Relaxed structures from a DFT study of Pt on Ga's site in InGaZnO4 (P2/m)

They can include metastable forms and reference structures, such as a clean host or a free molecule. Learned potentials proposed many of the starting structures, and made any amorphous part.

A periodic cell (Ga23In24O96PtZn24, charge +1), relaxed in HSE06:
168
Lattice="-9.4983 3.2922 -8.6329 -2.0037 -9.8765 8.6329 -7.7547 6.5843 8.6329" pbc="T T T"
O -11.469 4.991 -5.402
O -8.608 3.305 -5.342
In -10.471 -0.032 -4.279
In -7.626 1.646 -4.328
In -10.475 3.323 -4.294
O -6.636 -0.001 -3.306
O -12.383 3.275 -3.337
O -9.534 -1.66 -3.171
O -9.538 1.649 -3.195
Zn -12.437 0.023 -1.335
Zn -6.671 0.001 -1.321
Ga -3.812 1.677 -1.263
Zn -12.436 3.287 -1.334
Zn -6.698 3.298 -1.344
Zn -12.46 6.588 -1.302
Ga -9.543 -1.639 -1.222
Ga -9.54 1.648 -1.244
Ga -9.556 4.941 -1.241
Ga -15.34 8.225 -1.235
O -10.46 0.007 -1.059
O -10.46 3.291 -1.056
O -10.468 -3.279 -1.032
O -4.669 -0.013 -0.991
O -7.694 -1.64 -0.919
O -7.696 1.644 -0.932
O -13.465 1.657 -0.942
O -13.463 4.924 -0.938
O -9.537 -4.908 0.932
O -9.528 -1.628 0.924
O -3.653 -1.613 0.95
O -9.531 1.645 0.92
O -3.816 1.717 0.926
O -15.285 4.901 0.94
O -9.551 4.934 0.931
O -15.352 8.224 0.945
O -6.753 -3.283 1.033
O -12.55 -3.219 1.037
O -12.534 0.026 1.044
O -6.756 0.004 1.039
O -1.108 0.212 1.046
O -12.535 3.289 1.049
O -6.796 3.292 1.045
O -12.563 6.58 1.043
Ga -7.688 -4.926 1.235
Pt -1.73 -1.666 1.174
Ga -7.68 -1.639 1.233
Ga -7.69 1.643 1.238
Ga -13.446 4.924 1.25
Zn -10.559 -6.538 1.313
Zn -10.564 -3.262 1.324
Zn -4.769 -3.324 1.305
Ga -13.464 -1.59 1.258
Zn -10.558 0.01 1.328
Zn -4.78 0.061 1.315
Ga -13.455 1.656 1.252
Zn -10.558 3.282 1.319
Zn -16.289 6.528 1.334
O -7.694 -4.927 3.175
O -1.815 -1.656 3.161
O -13.468 -1.626 3.203
O -7.691 -1.645 3.173
O -13.463 1.649 3.199
O -7.698 1.641 3.185
O -13.441 4.932 3.203
O -7.704 4.93 3.19
O -13.471 8.229 3.177
O -10.619 -3.281 3.307
O -4.822 -3.278 3.28
O -10.613 0.004 3.314
O -4.826 0.002 3.291
O -16.354 3.284 3.338
O -10.604 3.283 3.31
O -4.857 3.304 3.326
O -16.348 6.564 3.313
O -10.612 6.581 3.309
In -6.763 -6.579 4.304
In -9.625 -4.924 4.297
In -3.881 -4.942 4.326
In -12.509 -3.264 4.348
In -6.744 -3.285 4.294
In -15.389 -1.638 4.336
In -9.627 -1.645 4.305
In -3.871 -1.643 4.302
In -12.513 0.006 4.326
In -6.746 -0.004 4.296
In -15.378 1.644 4.341
In -9.63 1.635 4.317
In -3.881 1.659 4.341
In -12.499 3.286 4.308
In -6.757 3.287 4.31
In -15.368 4.926 4.339
In -9.619 4.933 4.28
In -12.507 6.587 4.299
O -8.664 -6.577 5.299
O -2.91 -6.59 5.33
O -14.417 -3.275 5.347
O -8.646 -3.289 5.3
O -2.887 -3.269 5.295
O -14.412 0.001 5.342
O -8.643 -0.01 5.303
O -14.379 3.291 5.347
O -8.659 3.288 5.317
O -5.837 -8.239 5.431
O -11.546 -4.922 5.444
O -5.803 -4.924 5.418
O -11.554 -1.634 5.447
O -5.791 -1.644 5.419
O -5.807 1.638 5.439
O -11.573 1.656 5.446
O -17.311 1.63 5.469
O -11.51 4.936 5.463
Zn -2.952 -6.541 7.314
Zn -8.696 -3.304 7.288
Zn -8.696 -0.05 7.291
Zn -14.464 -0.008 7.326
Zn -8.674 3.173 7.274
Zn -14.423 3.299 7.331
Zn -8.685 6.686 7.284
Ga -5.809 -4.919 7.371
Ga -11.562 -1.653 7.392
Ga -5.804 -1.649 7.374
Ga -11.559 1.621 7.384
Ga -5.803 1.62 7.386
Ga -17.305 1.662 7.41
Ga -11.51 4.944 7.359
O -6.727 -6.559 7.56
O -12.479 -3.295 7.592
O -6.723 -3.283 7.571
O -18.234 0.013 7.638
O -12.483 -0.012 7.593
O -6.722 -0.013 7.583
O -6.723 3.264 7.621
O -3.989 -8.176 7.651
O -9.719 -4.941 7.704
O -3.973 -4.896 7.681
O -9.724 -1.677 7.701
O -15.505 -1.647 7.733
O -9.729 1.58 7.66
O -15.46 1.658 7.718
O -12.414 3.315 7.663
O -9.605 4.922 7.781
O -5.799 -4.918 9.557
O -11.552 -1.663 9.567
O -5.792 -1.655 9.563
O -11.556 1.593 9.572
O -8.79 -3.318 9.688
O -8.789 -0.079 9.692
O -14.567 -0.008 9.674
O -8.825 3.063 9.683
Ga -4.017 -8.079 9.943
Ga -9.712 -4.949 9.869
Ga -9.716 -1.701 9.892
Ga -15.491 -1.65 9.868
Ga -9.752 1.487 9.95
Zn -6.843 -6.531 9.97
Zn -12.583 -3.301 9.95
Zn -6.819 -3.284 9.97
Zn -12.599 -0.04 9.963
Zn -6.813 -0.029 9.98
O -9.717 -1.667 11.842
O -12.616 -0.007 11.949
O -9.713 1.6 11.868
O -6.863 -3.289 11.962
In -8.763 -3.3 12.953
In -11.643 -1.648 12.96
In -8.756 -0.025 12.987
O -10.671 -3.308 13.959
O -7.837 -4.941 14.096

A periodic cell (Ga23In24O96PtZn24, net moment 1 μB), relaxed in HSE06:
168
Lattice="-9.4983 3.2922 -8.6329 -2.0037 -9.8765 8.6329 -7.7547 6.5843 8.6329" pbc="T T T"
O -11.469 4.987 -5.408
O -8.595 3.302 -5.337
In -10.473 -0.018 -4.301
In -7.623 1.645 -4.334
In -10.475 3.313 -4.308
O -6.65 -0.001 -3.311
O -12.384 3.278 -3.336
O -9.541 -1.652 -3.179
O -9.53 1.648 -3.189
Zn -12.438 0.029 -1.343
Zn -6.678 0.007 -1.322
Ga -3.821 1.683 -1.271
Zn -12.435 3.289 -1.339
Zn -6.701 3.298 -1.345
Zn -12.455 6.583 -1.308
Ga -9.545 -1.64 -1.232
Ga -9.542 1.651 -1.247
Ga -9.556 4.937 -1.244
Ga -15.327 8.224 -1.232
O -4.698 0.027 -1.061
O -10.462 3.292 -1.057
O -10.467 -3.281 -1.039
O -10.461 0.008 -1.05
O -7.698 -1.641 -0.926
O -13.465 1.66 -0.937
O -7.702 1.65 -0.927
O -13.458 4.924 -0.944
O -3.839 -1.641 0.839
O -9.535 -4.915 0.925
O -9.532 -1.635 0.922
O -9.539 1.653 0.926
O -3.818 1.7 0.927
O -15.277 4.909 0.938
O -9.551 4.934 0.933
O -15.328 8.223 0.933
O -6.772 -3.293 1.03
O -12.553 -3.215 1.032
O -12.537 0.029 1.048
O -6.778 0.008 1.042
O -1.042 0.263 1.003
O -12.532 3.294 1.048
O -12.552 6.577 1.04
O -6.801 3.295 1.053
Ga -7.693 -4.932 1.231
Pt -1.678 -1.65 1.164
Ga -13.466 -1.59 1.249
Ga -7.683 -1.644 1.227
Ga -7.697 1.645 1.244
Zn -10.57 -6.555 1.31
Zn -10.567 -3.275 1.314
Zn -4.779 -3.306 1.3
Zn -10.556 0.008 1.319
Zn -4.785 0.019 1.302
Ga -13.457 1.663 1.251
Zn -10.56 3.287 1.341
Ga -13.444 4.929 1.262
Zn -16.317 6.544 1.319
O -7.694 -4.93 3.175
O -7.69 -1.651 3.171
O -13.469 -1.63 3.195
O -1.815 -1.646 3.179
O -7.702 1.644 3.192
O -13.463 1.658 3.195
O -13.433 4.933 3.211
O -7.713 4.932 3.205
O -13.462 8.22 3.181
O -10.617 -3.288 3.301
O -4.828 -3.286 3.289
O -10.605 -0.001 3.304
O -4.83 0.004 3.293
O -16.362 3.29 3.321
O -10.603 3.291 3.329
O -4.862 3.302 3.323
O -16.345 6.569 3.306
O -10.61 6.573 3.329
In -6.761 -6.58 4.29
In -9.624 -4.93 4.296
In -3.88 -4.938 4.321
In -12.509 -3.272 4.339
In -6.741 -3.286 4.295
In -15.392 -1.64 4.329
In -9.626 -1.649 4.295
In -3.854 -1.642 4.274
In -12.513 0.002 4.303
In -6.742 -0.006 4.291
In -15.382 1.647 4.323
In -9.629 1.634 4.329
In -3.881 1.655 4.332
In -12.497 3.292 4.344
In -6.759 3.287 4.325
In -15.373 4.931 4.322
In -9.625 4.933 4.335
In -12.502 6.58 4.339
O -8.657 -6.579 5.301
O -2.906 -6.58 5.326
O -14.415 -3.277 5.338
O -8.646 -3.293 5.299
O -2.887 -3.268 5.296
O -14.412 0.002 5.325
O -8.638 -0.023 5.298
O -14.402 3.293 5.33
O -8.654 3.278 5.337
O -5.833 -8.216 5.417
O -11.546 -4.928 5.439
O -5.805 -4.927 5.421
O -11.554 -1.641 5.434
O -5.786 -1.645 5.419
O -11.575 1.628 5.422
O -5.803 1.633 5.437
O -17.308 1.642 5.456
O -11.516 4.936 5.5
Zn -2.954 -6.537 7.312
Zn -8.7 -3.309 7.286
Zn -8.7 -0.053 7.288
Zn -14.463 -0.012 7.31
Zn -8.683 3.181 7.32
Zn -14.43 3.292 7.32
Zn -8.688 6.686 7.322
Ga -5.813 -4.918 7.37
Ga -11.564 -1.663 7.381
Ga -5.804 -1.645 7.367
Ga -11.571 1.608 7.367
Ga -5.798 1.625 7.386
Ga -17.303 1.657 7.402
Ga -11.534 4.939 7.45
O -4.001 -8.158 7.628
O -6.733 -6.552 7.57
O -12.476 -3.302 7.581
O -6.725 -3.279 7.572
O -18.214 0.011 7.605
O -12.487 -0.03 7.586
O -6.722 -0.01 7.585
O -9.745 1.562 7.622
O -12.447 3.264 7.574
O -6.707 3.266 7.597
O -9.721 -4.943 7.701
O -3.975 -4.889 7.682
O -15.488 -1.651 7.718
O -9.728 -1.684 7.695
O -15.46 1.647 7.705
O -9.597 4.933 7.767
O -5.803 -4.918 9.558
O -11.556 -1.671 9.568
O -5.796 -1.651 9.563
O -11.564 1.597 9.56
O -8.787 3.025 9.629
O -8.797 -3.319 9.688
O -8.802 -0.078 9.683
O -14.564 -0.01 9.678
Ga -4.012 -8.093 9.932
Ga -9.717 -4.95 9.889
Ga -15.482 -1.655 9.872
Ga -9.721 -1.698 9.894
Ga -9.756 1.508 9.936
Zn -6.84 -6.547 9.965
Zn -12.58 -3.305 9.974
Zn -6.823 -3.282 9.966
Zn -12.593 -0.035 9.955
Zn -6.822 -0.015 9.962
O -9.719 -1.666 11.842
O -12.608 -0.005 11.943
O -9.717 1.608 11.859
O -6.87 -3.289 11.956
In -8.766 -3.298 12.966
In -11.642 -1.646 12.969
In -8.758 -0.016 12.975
O -10.665 -3.294 13.975
O -7.825 -4.941 14.09

A periodic cell (Ga23In24O96PtZn24, charge -1), relaxed in HSE06:
168
Lattice="-9.4983 3.2922 -8.6329 -2.0037 -9.8765 8.6329 -7.7547 6.5843 8.6329" pbc="T T T"
O -11.472 4.988 -5.405
O -8.58 3.3 -5.332
In -10.463 -0.011 -4.301
In -7.616 1.643 -4.333
In -10.466 3.307 -4.311
O -6.664 0 -3.305
O -12.382 3.275 -3.338
O -9.544 -1.65 -3.174
O -9.514 1.648 -3.173
Zn -12.437 0.038 -1.348
Zn -6.674 0.018 -1.306
Ga -3.827 1.707 -1.285
Zn -12.438 3.293 -1.343
Zn -6.703 3.303 -1.348
Zn -12.449 6.577 -1.31
Ga -9.54 -1.643 -1.227
O -4.708 0.083 -1.156
Ga -9.543 1.656 -1.242
Ga -9.554 4.934 -1.247
Ga -15.317 8.223 -1.219
O -10.466 3.297 -1.059
O -10.466 -3.286 -1.035
O -10.461 0.008 -1.038
O -13.458 4.924 -0.954
O -7.693 -1.642 -0.926
O -13.467 1.664 -0.928
O -7.707 1.666 -0.918
O -4.166 -1.645 0.742
O -9.553 -4.947 0.923
O -9.532 -1.647 0.919
O -9.555 1.667 0.93
O -3.837 1.709 0.93
O -15.277 4.929 0.94
O -9.552 4.933 0.938
O -15.281 8.219 0.917
O -6.813 -3.322 1.025
O -12.562 -3.213 1.032
O -6.82 0.029 1.046
O -1.037 0.303 0.975
O -12.537 3.303 1.048
O -12.539 6.569 1.037
O -12.541 0.035 1.055
O -6.809 3.306 1.065
Ga -7.715 -4.953 1.229
Pt -1.501 -1.652 1.163
Ga -13.469 -1.587 1.242
Ga -7.674 -1.649 1.216
Zn -10.61 -6.612 1.308
Zn -10.571 -3.297 1.303
Zn -4.81 -3.322 1.308
Zn -10.553 0.003 1.305
Zn -4.814 0.031 1.308
Ga -13.462 1.671 1.253
Ga -7.714 1.66 1.251
Ga -13.449 4.935 1.284
Zn -16.35 6.589 1.315
Zn -10.571 3.297 1.364
O -7.695 -4.933 3.177
O -7.68 -1.655 3.165
O -13.473 -1.633 3.189
O -1.762 -1.646 3.198
O -13.465 1.667 3.193
O -7.706 1.653 3.2
O -13.426 4.935 3.226
O -7.72 4.938 3.222
O -13.449 8.21 3.189
O -10.614 -3.294 3.292
O -4.827 -3.293 3.299
O -10.594 -0.009 3.289
O -4.829 0.014 3.301
O -16.369 3.294 3.313
O -10.607 3.297 3.347
O -4.867 3.305 3.328
O -16.335 6.565 3.308
O -10.611 6.57 3.349
In -3.828 -1.64 4.235
In -6.756 -6.576 4.277
In -9.62 -4.934 4.292
In -3.875 -4.934 4.327
In -12.507 -3.278 4.329
In -6.735 -3.283 4.295
In -9.621 -1.654 4.279
In -15.394 -1.639 4.332
In -12.511 -0.003 4.275
In -6.737 -0.006 4.29
In -9.627 1.631 4.335
In -15.385 1.65 4.316
In -3.88 1.656 4.338
In -6.762 3.289 4.344
In -15.372 4.933 4.319
In -12.496 3.294 4.388
In -9.633 4.934 4.379
In -12.497 6.579 4.39
O -8.649 -6.579 5.302
O -2.901 -6.571 5.33
O -14.41 -3.276 5.334
O -8.644 -3.294 5.295
O -2.883 -3.261 5.298
O -14.407 0.004 5.31
O -8.632 -0.036 5.291
O -14.423 3.291 5.328
O -5.822 -8.181 5.399
O -11.543 -4.93 5.435
O -5.804 -4.922 5.423
O -11.55 -1.649 5.42
O -5.777 -1.642 5.416
O -11.569 1.592 5.392
O -5.804 1.631 5.44
O -8.655 3.272 5.351
O -17.31 1.649 5.455
O -11.523 4.936 5.521
Zn -2.953 -6.534 7.317
Zn -8.702 -3.31 7.283
Zn -8.701 -0.057 7.283
Zn -14.46 -0.016 7.295
Ga -11.573 1.586 7.344
Zn -14.428 3.277 7.331
Ga -5.815 -4.906 7.369
Ga -11.562 -1.673 7.366
Ga -5.802 -1.636 7.358
Ga -17.312 1.642 7.407
Ga -5.799 1.636 7.396
Zn -8.703 3.19 7.355
Zn -8.711 6.677 7.36
O -12.459 3.207 7.469
Ga -11.57 4.936 7.519
O -4.013 -8.135 7.613
O -6.74 -6.53 7.573
O -12.471 -3.308 7.572
O -6.727 -3.268 7.571
O -12.488 -0.052 7.579
O -18.216 0 7.582
O -6.723 -0.005 7.589
O -9.754 1.541 7.585
O -6.704 3.271 7.58
O -9.723 -4.939 7.697
O -3.977 -4.878 7.684
O -15.468 -1.655 7.695
O -9.73 -1.689 7.69
O -15.469 1.628 7.696
O -9.61 4.932 7.767
O -5.808 -4.908 9.56
O -11.557 -1.681 9.575
O -5.802 -1.639 9.569
O -11.576 1.592 9.551
O -8.778 2.98 9.594
O -8.8 -3.318 9.692
O -8.814 -0.078 9.684
O -14.558 -0.017 9.685
Ga -4.03 -8.095 9.932
Ga -9.722 -4.944 9.911
Ga -15.458 -1.663 9.883
Ga -9.724 -1.697 9.901
Zn -12.589 -0.039 9.95
Ga -9.772 1.512 9.944
Zn -6.847 -6.539 9.97
Zn -12.576 -3.311 10
Zn -6.826 -3.271 9.97
Zn -6.83 0.007 9.954
O -9.719 -1.666 11.848
O -12.596 0.004 11.938
O -9.718 1.611 11.865
O -6.877 -3.287 11.957
In -8.77 -3.296 12.987
In -11.639 -1.641 12.975
In -8.757 -0.012 12.975
O -10.666 -3.283 13.992
O -7.817 -4.94 14.09

A periodic cell (Ga23In24O96PtZn24, charge +1), relaxed in DD-r2SCAN (24.7% exact exchange):
168
Lattice="-9.4467 3.2725 -8.5453 -1.9887 -9.8174 8.5453 -7.7065 6.545 8.5453" pbc="T T T"
O -11.404 4.959 -5.35
O -8.561 3.283 -5.288
In -7.583 1.635 -4.282
In -10.411 -0.035 -4.229
In -10.416 3.303 -4.244
O -6.596 -0.003 -3.269
O -12.312 3.256 -3.294
O -9.482 1.638 -3.156
O -9.478 -1.655 -3.135
Zn -12.362 0.022 -1.31
Zn -6.627 -0.003 -1.299
Zn -12.36 3.268 -1.309
Zn -6.658 3.276 -1.32
Zn -12.387 6.551 -1.281
Ga -9.487 -1.633 -1.203
Ga -9.484 1.635 -1.223
Ga -3.793 1.665 -1.242
Ga -9.503 4.912 -1.22
Ga -15.256 8.176 -1.218
O -10.405 -3.262 -1.017
O -10.396 0.003 -1.043
O -4.638 -0.018 -0.978
O -10.397 3.27 -1.04
O -7.649 -1.633 -0.911
O -13.387 1.647 -0.931
O -7.649 1.629 -0.922
O -13.385 4.896 -0.928
O -9.477 -4.88 0.925
O -9.468 -1.622 0.918
O -3.624 -1.603 0.948
O -9.472 1.632 0.911
O -3.794 1.703 0.916
O -15.193 4.871 0.93
O -9.493 4.905 0.924
O -15.265 8.175 0.939
O -6.71 -3.265 1.022
O -12.474 -3.201 1.024
O -12.458 0.025 1.029
O -6.713 0.001 1.026
O -1.094 0.214 1.032
O -12.46 3.27 1.034
O -6.756 3.27 1.031
O -12.491 6.543 1.029
Ga -7.639 -4.896 1.219
Pt -1.71 -1.659 1.162
Ga -13.382 -1.581 1.238
Ga -7.631 -1.632 1.217
Ga -13.373 1.646 1.231
Ga -7.641 1.629 1.22
Ga -13.364 4.896 1.229
Zn -10.499 -6.497 1.295
Zn -4.738 -3.3 1.287
Zn -10.503 -3.245 1.303
Zn -10.495 0.007 1.307
Zn -4.75 0.055 1.297
Zn -10.495 3.261 1.295
Zn -16.196 6.486 1.314
O -7.646 -4.898 3.143
O -7.644 -1.636 3.141
O -1.803 -1.648 3.139
O -13.392 8.18 3.144
O -4.791 -3.258 3.247
O -13.387 -1.617 3.167
O -13.382 1.638 3.162
O -7.65 1.629 3.15
O -13.362 4.902 3.165
O -7.655 4.9 3.153
O -10.555 -3.263 3.272
O -10.549 0.002 3.278
O -4.795 0 3.258
O -16.257 3.264 3.299
O -10.539 3.261 3.27
O -4.826 3.281 3.288
O -16.253 6.525 3.278
O -10.548 6.542 3.269
In -9.56 4.903 4.232
In -6.722 -6.541 4.264
In -9.567 -4.896 4.255
In -3.856 -4.913 4.285
In -6.701 -3.266 4.254
In -12.435 -3.245 4.303
In -15.298 -1.629 4.29
In -9.569 -1.636 4.263
In -3.843 -1.634 4.262
In -12.438 0.005 4.282
In -6.703 -0.005 4.256
In -15.286 1.633 4.295
In -9.572 1.624 4.273
In -3.856 1.648 4.299
In -12.423 3.266 4.26
In -6.715 3.266 4.266
In -15.275 4.896 4.294
In -12.432 6.547 4.253
O -2.889 -6.553 5.28
O -8.611 -6.539 5.252
O -14.331 -3.255 5.296
O -8.593 -3.27 5.253
O -2.868 -3.253 5.25
O -14.326 0 5.29
O -8.59 -0.01 5.256
O -14.291 3.27 5.295
O -8.607 3.267 5.264
O -5.801 -8.192 5.38
O -11.477 -4.891 5.394
O -5.767 -4.897 5.37
O -11.485 -1.625 5.395
O -5.754 -1.635 5.371
O -17.208 1.619 5.415
O -11.504 1.647 5.394
O -5.771 1.628 5.388
O -11.44 4.906 5.404
Zn -2.928 -6.502 7.25
Zn -8.64 -3.287 7.224
Zn -8.64 -0.053 7.228
Zn -8.621 3.149 7.207
Zn -8.631 6.648 7.217
Ga -5.774 -4.892 7.305
Ga -11.495 -1.643 7.323
Ga -5.768 -1.64 7.308
Zn -14.377 -0.009 7.259
Ga -11.493 1.611 7.315
Ga -5.767 1.611 7.319
Ga -17.201 1.65 7.339
Zn -14.33 3.279 7.263
Ga -11.436 4.914 7.283
O -6.685 -6.522 7.489
O -12.405 -3.275 7.52
O -6.68 -3.264 7.5
O -12.409 -0.012 7.52
O -6.679 -0.013 7.511
O -6.682 3.245 7.546
O -3.965 -8.126 7.577
O -9.661 -4.913 7.627
O -3.947 -4.868 7.606
O -9.667 -1.67 7.624
O -18.125 0.013 7.562
O -15.366 1.649 7.637
O -9.674 1.566 7.586
O -12.335 3.298 7.588
O -15.417 -1.637 7.653
O -9.545 4.891 7.69
O -5.759 -4.891 9.461
O -11.481 -1.651 9.471
O -5.752 -1.645 9.466
O -11.487 1.585 9.475
O -8.735 -3.3 9.585
O -8.733 -0.08 9.588
O -14.481 -0.008 9.574
O -8.762 3.037 9.582
Ga -3.988 -8.031 9.834
Ga -9.65 -4.921 9.762
Zn -12.509 -3.28 9.839
Ga -9.654 -1.692 9.784
Ga -15.399 -1.639 9.764
Ga -9.691 1.476 9.839
Zn -6.801 -6.493 9.86
Zn -6.776 -3.265 9.859
Zn -12.526 -0.039 9.855
Zn -6.771 -0.028 9.869
O -9.655 -1.657 11.718
O -9.652 1.591 11.744
O -6.818 -3.27 11.835
O -12.538 -0.006 11.826
In -8.706 -3.281 12.819
In -11.571 -1.639 12.828
In -8.7 -0.027 12.853
O -10.604 -3.289 13.819
O -7.786 -4.913 13.954

A periodic cell (Ga23In24O96PtZn24, net moment 1 μB), relaxed in DD-r2SCAN (24.7% exact exchange):
168
Lattice="-9.4467 3.2725 -8.5453 -1.9887 -9.8174 8.5453 -7.7065 6.545 8.5453" pbc="T T T"
O -11.403 4.957 -5.356
O -8.547 3.282 -5.284
In -10.413 -0.02 -4.252
In -7.579 1.634 -4.288
In -10.414 3.295 -4.258
O -6.612 -0.002 -3.274
O -12.313 3.26 -3.294
O -9.474 1.637 -3.151
O -9.485 -1.645 -3.144
Zn -12.361 0.028 -1.318
Zn -6.634 0.004 -1.301
Ga -3.801 1.672 -1.25
Zn -12.359 3.27 -1.314
Zn -6.66 3.276 -1.322
Zn -12.381 6.546 -1.287
Ga -9.488 -1.632 -1.214
Ga -9.486 1.639 -1.226
Ga -9.501 4.908 -1.223
Ga -15.241 8.176 -1.216
O -10.404 -3.263 -1.025
O -10.397 0.005 -1.035
O -4.667 0.024 -1.049
O -10.398 3.271 -1.041
O -7.652 -1.633 -0.918
O -13.386 1.65 -0.925
O -7.655 1.637 -0.917
O -13.379 4.896 -0.934
O -3.81 -1.632 0.836
O -9.474 -4.885 0.918
O -9.471 -1.628 0.915
O -9.478 1.641 0.917
O -3.794 1.688 0.917
O -15.184 4.88 0.929
O -9.493 4.905 0.925
O -15.238 8.174 0.927
O -6.728 -3.274 1.018
O -12.476 -3.195 1.018
O -12.461 0.029 1.033
O -6.734 0.005 1.029
O -1.028 0.267 0.99
O -12.456 3.275 1.032
O -6.76 3.274 1.039
O -12.478 6.54 1.025
Ga -7.642 -4.901 1.215
Ga -13.384 -1.58 1.229
Ga -7.632 -1.636 1.211
Pt -1.657 -1.64 1.15
Ga -7.647 1.632 1.226
Ga -13.374 1.653 1.23
Ga -13.361 4.9 1.241
Zn -10.505 -6.513 1.291
Zn -10.505 -3.257 1.294
Zn -4.749 -3.285 1.283
Zn -10.493 0.006 1.298
Zn -4.754 0.017 1.284
Zn -10.497 3.266 1.318
Zn -16.22 6.503 1.298
O -7.646 -4.9 3.142
O -7.642 -1.642 3.138
O -13.38 8.17 3.147
O -13.388 -1.62 3.159
O -1.802 -1.636 3.156
O -13.38 1.648 3.158
O -7.653 1.633 3.156
O -13.351 4.904 3.174
O -7.664 4.902 3.168
O -10.552 -3.269 3.266
O -4.797 -3.267 3.255
O -10.54 -0.002 3.268
O -4.798 0.003 3.259
O -16.265 3.27 3.281
O -10.538 3.269 3.291
O -4.83 3.281 3.285
O -16.25 6.53 3.269
O -10.545 6.535 3.29
In -6.718 -6.541 4.249
In -3.826 -1.633 4.233
In -9.564 -4.901 4.254
In -3.854 -4.909 4.28
In -12.433 -3.252 4.294
In -6.697 -3.266 4.254
In -15.299 -1.63 4.284
In -9.566 -1.64 4.254
In -12.437 0.002 4.259
In -6.699 -0.007 4.25
In -15.289 1.637 4.277
In -9.57 1.623 4.285
In -3.855 1.645 4.29
In -12.42 3.272 4.298
In -6.716 3.266 4.28
In -15.28 4.901 4.276
In -9.565 4.903 4.289
In -12.426 6.541 4.295
O -8.604 -6.54 5.252
O -2.884 -6.542 5.276
O -14.328 -3.256 5.288
O -8.592 -3.273 5.251
O -2.867 -3.251 5.25
O -14.325 0.002 5.273
O -8.584 -0.023 5.25
O -14.315 3.273 5.278
O -8.601 3.258 5.285
O -5.796 -8.167 5.367
O -11.476 -4.897 5.389
O -5.769 -4.899 5.372
O -11.484 -1.631 5.383
O -5.748 -1.635 5.37
O -17.204 1.632 5.402
O -11.505 1.618 5.37
O -5.767 1.624 5.386
O -11.445 4.906 5.442
Zn -2.928 -6.497 7.247
Zn -8.642 -3.291 7.223
Zn -8.643 -0.055 7.224
Zn -14.375 -0.012 7.243
Ga -5.776 -4.89 7.303
Ga -11.495 -1.652 7.313
Ga -5.766 -1.635 7.301
Ga -17.199 1.647 7.331
Ga -11.503 1.598 7.299
Ga -5.761 1.617 7.319
Zn -8.628 3.158 7.251
Zn -14.338 3.272 7.252
Zn -8.632 6.65 7.254
Ga -11.459 4.909 7.375
O -6.691 -6.513 7.499
O -12.4 -3.282 7.51
O -6.681 -3.26 7.501
O -18.104 0.011 7.531
O -12.412 -0.03 7.512
O -6.678 -0.01 7.513
O -9.687 1.549 7.547
O -12.368 3.247 7.498
O -6.664 3.248 7.523
O -3.976 -8.106 7.553
O -9.662 -4.915 7.624
O -3.949 -4.86 7.606
O -9.669 -1.676 7.617
O -15.398 -1.64 7.639
O -15.366 1.639 7.625
O -9.536 4.904 7.674
O -5.762 -4.89 9.462
O -11.483 -1.659 9.472
O -5.755 -1.64 9.467
O -11.494 1.588 9.462
O -8.727 3.001 9.527
O -8.74 -3.301 9.585
O -8.745 -0.078 9.579
O -14.476 -0.01 9.577
Ga -3.983 -8.042 9.823
Ga -9.653 -4.921 9.781
Ga -9.658 -1.689 9.785
Ga -15.387 -1.644 9.767
Zn -12.519 -0.035 9.846
Ga -9.695 1.496 9.825
Zn -6.797 -6.508 9.855
Zn -12.504 -3.284 9.863
Zn -6.779 -3.262 9.855
Zn -6.779 -0.014 9.851
O -9.656 -1.656 11.717
O -9.655 1.599 11.735
O -6.823 -3.27 11.829
O -12.529 -0.004 11.819
In -8.708 -3.278 12.832
In -11.568 -1.636 12.836
In -8.701 -0.017 12.841
O -10.596 -3.274 13.835
O -7.773 -4.912 13.947
